Relaxed point defects in Bi2Ge2O7 (I-42d)

Each is one defect in a periodic cell, named by the atoms that it adds and removes. Nearby atoms may have rearranged, and its site needn't be the most stable one. Unless it was free, the lattice is the bulk crystal's, which may come from another functional.

Ca in place of one Bi atom (Bi15CaGe16O56, charge -1), loosely relaxed in r2SCAN:
88
Lattice="7.2238 7.2238 0 -7.2238 7.2238 0 0 7.2238 10.1584" pbc="T T T"
O -2.192 4.988 0.024
O 7.183 7.264 0.028
O 2.2 9.468 0.031
O -2.183 12.223 0.033
O 3.622 7.228 0.544
O -3.623 7.219 0.551
Bi -0.25 5.355 1.225
Ca 0.182 1.806 1.264
Ge -3.619 5.411 1.269
Ge 3.606 5.424 1.26
Ge -3.652 9.029 1.267
Bi 0.277 9.033 1.267
Ge 3.632 9.03 1.267
Bi -0.25 12.704 1.308
O -3.62 10.842 1.98
O 3.625 10.833 1.988
O -0.038 3.572 2.499
O -2.184 5.839 2.497
O -5.03 8.638 2.537
O 2.201 8.592 2.503
O -0.011 10.84 2.54
O -2.191 13.073 2.506
O 2.237 5.792 2.557
O -2.236 8.644 2.561
O 5.013 8.643 2.557
O 2.233 13.028 2.562
O 0.007 7.231 3.087
O -0.002 14.431 3.078
Bi -5.424 11.027 3.724
Ge -1.799 7.208 3.792
Ge 1.804 7.216 3.804
Bi -1.815 10.554 3.797
Bi 5.43 10.561 3.784
Bi 1.789 11.122 3.825
Ge -1.792 14.436 3.808
Ge 1.81 14.485 3.782
O -3.603 7.213 4.527
O 3.616 7.225 4.523
O 1.397 5.785 5.039
O -1.373 8.646 5.04
O 1.371 13.033 5.041
O -1.371 15.866 5.043
O -1.403 5.852 5.107
O 1.428 8.6 5.107
O -3.638 10.841 5.059
O 3.602 10.842 5.078
O -1.433 13.068 5.112
O 1.425 15.829 5.112
O 0.001 10.833 5.624
O 0.003 18.053 5.627
Ge 0.041 5.416 6.344
Ge -0.009 9.021 6.343
Bi -3.39 12.65 6.345
Ge 0 12.64 6.344
Bi 3.911 12.651 6.344
Ge -0.009 16.259 6.348
Bi -3.879 9.035 6.353
Bi 3.346 9.026 6.35
O 0.01 7.227 7.064
O 0.008 14.447 7.066
O -1.372 9.413 7.646
O 1.423 9.454 7.58
O -1.434 12.215 7.575
O 5.819 12.21 7.581
O -3.645 14.45 7.634
O 3.595 14.452 7.617
O -1.376 16.634 7.649
O 1.425 16.684 7.584
O 1.368 12.245 7.65
O -5.831 12.269 7.652
O -3.609 10.829 8.166
O 3.621 10.844 8.162
Ge -1.793 10.847 8.878
Ge 1.81 10.797 8.909
Bi 1.786 14.161 8.859
Bi -1.829 14.728 8.897
Bi 5.417 14.721 8.911
Ge -1.799 18.076 8.896
Ge 1.804 18.066 8.887
Bi -5.429 14.256 8.956
O -0.005 10.851 9.609
O 0.005 18.051 9.601
O -4.986 12.265 10.13
O 2.235 12.253 10.124
O -0.013 14.45 10.15
O -2.235 16.637 10.132
O 5.015 16.639 10.135
O 2.197 9.423 10.153

Ca in place of one Bi atom (Bi15CaGe16O56, charge +1), loosely relaxed in r2SCAN:
88
Lattice="7.2238 7.2238 0 -7.2238 7.2238 0 0 7.2238 10.1584" pbc="T T T"
O -2.187 5.016 0.016
O 3.622 7.195 0.531
O -3.705 7.2 0.587
Bi -0.185 12.497 0.624
Ca -0.061 2.003 1.108
Ge -3.589 5.371 1.27
Bi -0.209 5.432 1.294
Ge 3.587 5.401 1.257
Ge -3.558 9.029 1.298
Ge 3.595 9.014 1.274
Bi 0.045 8.998 1.381
O 0.124 14.364 1.732
O -3.641 10.83 1.976
O 3.575 10.819 1.984
O -0.004 11.226 2.237
O -0.024 3.599 2.508
O -2.156 5.836 2.481
O 2.192 5.753 2.544
O -2.139 8.594 2.481
O 2.159 8.565 2.483
O 4.986 8.639 2.535
O -2.24 13.037 2.527
O -4.932 8.68 2.581
O 2.348 13.04 2.62
O 0.004 7.19 3.093
O 0.051 14.66 3.149
Bi -5.331 10.82 3.621
Bi 1.835 11.158 3.677
Ge -1.792 7.226 3.804
Ge 1.802 7.184 3.783
Bi -1.702 11.086 3.841
Ge -1.926 14.443 3.786
Ge 1.928 14.483 3.806
Bi 5.486 10.583 3.9
O 3.563 7.22 4.531
O -3.557 7.244 4.558
O -1.37 13.035 4.976
O 1.402 13.032 4.999
O -1.369 15.825 5.006
O -1.439 5.785 5.092
O 1.403 5.793 5.11
O -1.422 8.641 5.053
O 1.394 8.575 5.093
O -3.543 10.9 5.087
O 3.528 10.858 5.104
O 1.481 15.831 5.091
O -0.038 10.848 5.596
O -0.053 18.008 5.61
Bi -3.668 8.998 6.239
Ge -0.023 5.384 6.335
Ge -0.033 9.01 6.269
Bi 3.266 9.003 6.327
Ge 0.023 12.638 6.324
Ge 0.036 16.231 6.312
Bi 3.831 12.605 6.429
Bi -3.862 12.611 6.474
O -0.03 14.436 7.003
O -0.105 7.21 7.051
O -1.386 9.432 7.622
O 1.369 9.438 7.569
O -5.846 12.178 7.602
O 5.792 12.151 7.602
O -1.421 12.269 7.575
O 1.414 12.267 7.592
O -1.413 16.554 7.583
O 1.47 16.606 7.553
O 3.942 14.508 7.791
O -3.888 14.488 7.869
O 3.573 10.791 8.093
O -3.607 10.857 8.121
Bi -1.67 14.547 8.684
Ge 1.76 10.867 8.844
Bi 5.674 14.812 8.843
Ge -1.886 17.926 8.819
Ge 1.831 17.959 8.841
Ge -1.805 10.911 8.852
Bi 1.97 14.35 9.009
Bi -5.345 14.542 9.319
O -0.01 17.868 9.505
O -0.014 10.851 9.563
O -2.217 9.447 10.111
O 2.198 9.432 10.141
O -4.992 12.196 10.123
O 2.217 12.265 10.102
O 0.034 14.554 10.114
O -2.228 16.551 10.101
O 2.213 16.594 10.134
O -2.279 19.288 10.148

Ca in place of one Bi atom (Bi15CaGe16O56, charge +3, atomic moments summing to 1.8 μB), loosely relaxed in r2SCAN:
88
Lattice="7.2238 7.2238 0 -7.2238 7.2238 0 0 7.2238 10.1584" pbc="T T T"
O -2.19 5.025 0.016
O 3.596 7.213 0.526
O -3.698 7.209 0.584
Bi -0.312 12.448 0.801
Ca -0.084 2.07 1.023
Ge 3.585 9.028 1.244
Ge -3.582 5.378 1.278
Bi -0.254 5.441 1.297
Ge 3.57 5.424 1.256
Ge -3.557 9.049 1.279
Bi 0.103 8.949 1.398
O 0.224 14.436 1.705
O -3.648 10.848 1.949
O 3.609 10.82 1.999
O 0.024 11.139 2.345
O -2.164 13.044 2.429
O -2.155 5.858 2.477
O -2.133 8.622 2.473
O 2.169 8.577 2.493
O 4.999 8.622 2.542
O -0.109 3.579 2.562
O 2.217 5.76 2.556
O -4.914 8.687 2.596
O 2.363 13.036 2.626
O 0.015 7.205 3.074
O 0.104 14.525 3.085
Bi -5.282 10.825 3.582
Bi 1.882 11.153 3.691
Ge 1.802 7.185 3.795
Ge -1.786 7.252 3.791
Ge -1.971 14.375 3.777
Ge 1.996 14.485 3.825
Bi 5.524 10.456 3.925
Bi -1.675 10.926 3.962
O 3.559 7.194 4.527
O -3.523 7.25 4.58
O -1.37 13.009 4.946
O -1.397 8.687 5.019
O 3.711 10.836 5.038
O 1.417 13.039 5.002
O -1.329 15.771 4.963
O -1.417 5.795 5.064
O 1.406 5.783 5.101
O 1.402 8.572 5.107
O -3.602 10.875 5.111
O 1.481 15.829 5.092
O -0.047 10.85 5.601
O -0.094 17.988 5.574
Ge -0.014 5.403 6.321
Bi -3.763 9.025 6.339
Ge -0.037 9.004 6.279
Ge 0.016 12.654 6.323
Ge 0.04 16.218 6.321
Bi 3.237 9.001 6.403
Bi 3.886 12.653 6.388
Bi -3.876 12.638 6.474
O -0.128 7.22 7.039
O -0.034 14.442 7.006
O -1.4 9.425 7.627
O 1.353 9.457 7.558
O -5.843 12.199 7.586
O 5.791 12.156 7.566
O -1.443 12.28 7.558
O 1.401 12.281 7.598
O -1.402 16.56 7.576
O 1.444 16.657 7.556
O 3.948 14.468 7.793
O -3.941 14.497 7.89
O 3.566 10.79 8.077
O -3.628 10.873 8.132
Bi -1.698 14.554 8.685
Ge -1.812 10.925 8.833
Ge 1.756 10.866 8.84
Bi 5.676 14.796 8.827
Ge -1.893 17.937 8.788
Ge 1.811 18.014 8.865
Bi 1.963 14.275 8.981
Bi -5.373 14.484 9.367
O -0.024 10.886 9.545
O -0.038 18.003 9.525
O -2.228 9.45 10.101
O 2.172 9.426 10.134
O 2.227 12.274 10.087
O 0.02 14.498 10.116
O -2.236 16.57 10.077
O -2.287 19.325 10.114
O 2.175 16.647 10.151
O 2.194 19.463 10.154

Ca in place of one Bi atom (Bi15CaGe16O56, atomic moments summing to 0.9 μB), loosely relaxed in r2SCAN:
88
Lattice="7.2238 7.2238 0 -7.2238 7.2238 0 0 7.2238 10.1584" pbc="T T T"
O -2.189 4.987 0.036
O -0.008 7.21 0
O 7.194 7.267 0.035
O 2.194 9.477 0.037
O -2.184 12.223 0.032
O 3.622 7.23 0.545
O -3.625 7.215 0.554
Bi -0.262 5.371 1.217
Ca 0.198 1.811 1.257
Ge -3.617 5.413 1.28
Ge 3.605 5.424 1.254
Ge -3.652 9.027 1.266
Bi 0.271 9.035 1.27
Ge 3.623 9.028 1.259
Bi -0.247 12.699 1.303
O -3.624 10.842 1.979
O 3.656 10.825 2.011
O -0.121 3.572 2.542
O -2.177 5.828 2.506
O -5.035 8.641 2.538
O 2.197 8.596 2.502
O -2.192 13.066 2.503
O 2.243 5.795 2.558
O -2.237 8.647 2.561
O 5.006 8.632 2.566
O 0.037 10.844 2.566
O 2.232 13.014 2.575
O 0.007 7.23 3.084
O -0.007 14.429 3.082
Bi -5.393 11.038 3.711
Ge -1.801 7.211 3.791
Ge 1.803 7.219 3.804
Bi 5.433 10.48 3.782
Bi -1.806 10.551 3.798
Bi 1.792 11.134 3.846
Ge -1.796 14.405 3.813
Ge 1.806 14.488 3.783
O -3.605 7.21 4.532
O 3.614 7.231 4.53
O 1.398 5.779 5.036
O -1.378 8.65 5.038
O -3.649 10.843 5.039
O 3.756 10.85 4.982
O 1.362 13.038 5.046
O -1.368 15.86 5.034
O -1.403 5.854 5.103
O 1.423 8.601 5.109
O -1.442 13.061 5.121
O 1.422 15.834 5.114
O -0.002 10.835 5.626
O -0.034 18.051 5.599
Ge 0.038 5.425 6.34
Bi -3.878 9.038 6.35
Ge -0.017 9.019 6.346
Bi 3.927 12.651 6.334
Bi 3.323 9.047 6.352
Bi -3.407 12.643 6.352
Ge -0.008 12.639 6.353
Ge -0.005 16.262 6.353
O 0.005 7.228 7.065
O 0 14.452 7.068
O -1.375 9.414 7.65
O 1.415 9.46 7.581
O -1.442 12.219 7.581
O 5.812 12.21 7.573
O -5.835 12.269 7.647
O 3.609 14.431 7.594
O -3.648 14.496 7.604
O -1.381 16.636 7.642
O 1.425 16.693 7.577
O 1.36 12.248 7.655
O -3.612 10.83 8.17
O 3.614 10.845 8.158
Ge -1.794 10.847 8.882
Ge 1.806 10.8 8.913
Bi 1.793 14.157 8.855
Bi -1.818 14.738 8.891
Bi 5.426 14.722 8.91
Ge -1.805 18.076 8.895
Ge 1.8 18.068 8.887
Bi -5.425 14.253 8.975
O -0.006 10.856 9.619
O 0.001 18.053 9.601
O -4.982 12.259 10.139
O 2.233 12.26 10.122
O -2.24 16.637 10.128
O 5.013 16.638 10.141
O 2.192 9.422 10.155

Ca in place of one Bi atom (Bi15CaGe16O56, charge +2, atomic moments summing to 0.9 μB), loosely relaxed in r2SCAN:
88
Lattice="7.2238 7.2238 0 -7.2238 7.2238 0 0 7.2238 10.1584" pbc="T T T"
O -2.199 5.019 0.013
O 3.612 7.202 0.531
O -3.709 7.202 0.588
Bi -0.19 12.431 0.693
Ca -0.097 2.053 1.042
Ge -3.585 5.37 1.278
Bi -0.217 5.416 1.266
Ge 3.581 5.412 1.265
Ge -3.559 9.039 1.291
Ge 3.593 9.019 1.266
Bi 0.022 8.933 1.456
O 0.17 14.407 1.705
O -3.638 10.834 1.965
O 3.571 10.814 1.979
O -0.002 11.187 2.29
O -0.019 3.587 2.503
O -2.154 5.834 2.482
O -2.136 8.588 2.471
O 2.16 8.56 2.487
O 5.002 8.624 2.517
O -2.22 13.035 2.504
O 2.194 5.751 2.55
O -4.933 8.675 2.581
O 2.353 13.029 2.621
O 0.006 7.205 3.089
O 0.079 14.494 3.085
Bi -5.317 10.806 3.607
Bi 1.857 11.132 3.699
Ge -1.788 7.221 3.809
Ge 1.801 7.176 3.792
Ge -1.974 14.435 3.782
Ge 1.981 14.474 3.813
Bi 5.498 10.592 3.914
Bi -1.705 11.082 3.897
O 3.549 7.223 4.536
O -3.535 7.246 4.566
O -1.369 13.038 4.958
O 1.412 13.035 4.997
O -1.335 15.81 4.958
O -1.426 5.785 5.082
O 1.405 5.791 5.107
O 1.389 8.58 5.098
O -1.429 8.652 5.053
O -3.561 10.896 5.12
O 3.545 10.85 5.132
O 1.483 15.822 5.071
O -0.049 10.855 5.591
O -0.05 18.001 5.599
Ge -0.02 5.386 6.329
Bi -3.661 8.986 6.25
Ge -0.04 9.011 6.273
Ge 0.024 12.648 6.327
Ge 0.043 16.223 6.298
Bi 3.254 8.993 6.352
Bi -3.889 12.626 6.495
Bi 3.817 12.613 6.455
O -0.033 14.439 6.998
O -0.112 7.215 7.053
O -1.392 9.431 7.625
O 1.362 9.446 7.57
O -5.841 12.181 7.59
O 5.79 12.152 7.588
O -1.429 12.277 7.567
O 1.421 12.266 7.578
O -1.4 16.557 7.579
O 1.458 16.612 7.558
O 3.954 14.515 7.811
O -3.915 14.487 7.904
O 3.575 10.803 8.093
O -3.615 10.877 8.124
Bi -1.676 14.546 8.668
Ge -1.814 10.922 8.838
Ge 1.762 10.882 8.841
Bi 5.682 14.8 8.833
Ge -1.887 17.929 8.799
Ge 1.832 17.973 8.835
Bi 1.99 14.389 9.014
Bi -5.36 14.549 9.34
O -0.019 17.953 9.504
O -0.018 10.888 9.553
O -2.219 9.45 10.094
O 2.185 9.43 10.132
O 2.233 12.273 10.096
O 0.027 14.552 10.12
O -2.23 16.566 10.092
O 2.209 16.602 10.118
O -2.245 19.316 10.142
O 2.176 19.434 10.149
